Relaxed crystal structures

BaSrMgP2 (Cmc21), relaxed in r2SCAN+rVV10:
{"group": "Cmc2_1", "cell": {"a": 4.342, "b": 15.994, "c": 8.124}, "sites": [["Ba", "4a", 0, 0.0543, 0], ["Sr", "4a", 0, 0.2009, 0.3401], ["Mg", "4a", 0, 0.4039, 0.1376], ["P", "4a", 0, 0.1784, 0.7031], ["P", "4a", 0, 0.4459, 0.8126]]}

BaCaMgP2 (Cmc21), relaxed in r2SCAN+rVV10:
{"group": "Cmc2_1", "cell": {"a": 4.18, "b": 14.607, "c": 8.345}, "sites": [["Ba", "4a", 0, 0.0816, 0], ["Ca", "4a", 0, 0.188, 0.3472], ["Mg", "4a", 0, 0.398, 0.1335], ["P", "4a", 0, 0.2041, 0.6799], ["P", "4a", 0, 0.4559, 0.8241]]}

RaSrMgP2 (Cmc21), relaxed in r2SCAN+rVV10:
{"group": "Cmc2_1", "cell": {"a": 4.335, "b": 15.588, "c": 8.489}, "sites": [["Ra", "4a", 0, 0.0681, 0], ["Sr", "4a", 0, 0.1958, 0.3429], ["Mg", "4a", 0, 0.402, 0.135], ["P", "4a", 0, 0.1873, 0.6889], ["P", "4a", 0, 0.4513, 0.8207]]}

BaSrCaP2 (Cmc21), relaxed in r2SCAN+rVV10:
{"group": "Cmc2_1", "cell": {"a": 4.505, "b": 16.724, "c": 8.316}, "sites": [["Ba", "4a", 0, 0.056, 0], ["Sr", "4a", 0, 0.2004, 0.3493], ["Ca", "4a", 0, 0.4023, 0.1397], ["P", "4a", 0, 0.1871, 0.72], ["P", "4a", 0, 0.4446, 0.8065]]}
